Computed properties of K5Sr2As3 (I4/mmm)

This crystal was derived from K5Sr2Sb3 (I4/mmm; itself a randomly generated crystal) by replacing Sb by As.

We optimised the atoms and lattice with plane-wave PBE in GPAW, keeping the symmetry. We then ran the hybrid PBE0 (VASP) on the result. For comparison we relaxed it with the machine-learned potential MACE-MPA-0.

Computing times, on virtual CPUs of a shared server
Method | k-points | One run
PBE (GPAW) | 4×4×4 | 5.8 min on 8 CPUs
PBE0 (VASP) | 2×2×2 | not given
MACE-MPA-0 | n/a | under 1 s on 1 CPU
One run is the wall time to compute the 10-atom cell from scratch, at fixed geometry with those k-points, plus any analysis of its bands, orbitals and charges, which differs between methods.

The crystal is tetragonal (I4/mmm). Its primitive cell in extended XYZ format, in Å:
10
Lattice="0 -5.4676 0 -5.4676 0 0 2.7338 -2.7338 -12.3027" pbc="T T T"
K -2.734 -5.468 -2.32
K 0 -2.734 -9.983
K -2.734 -5.468 -9.983
K -2.734 -2.734 0
K 0 -2.734 -2.32
Sr 0 -2.734 -6.151
Sr -2.734 -5.468 -6.151
As -2.734 -2.734 -4.52
As 0 -5.468 -7.783
As 0 0 0

At 0 K, MACE-MPA-0 finds a vibration that is very soft or unstable.

Property | PBE | PBE0 | MACE-MPA-0
Band gap (eV) | 0.21 | 1.38 | n/a
Formation energy (eV/atom) | −0.584 | n/a | −0.575
Volume per atom (Å³) | 36.78 | n/a | 35.85
Bulk modulus (GPa) | n/a | n/a | 18

The PBE gap is so narrow that the bands may be crossed or inverted. Local-orbital LDA in the program SIESTA disagrees on the volume per atom, giving 33.01 Å³.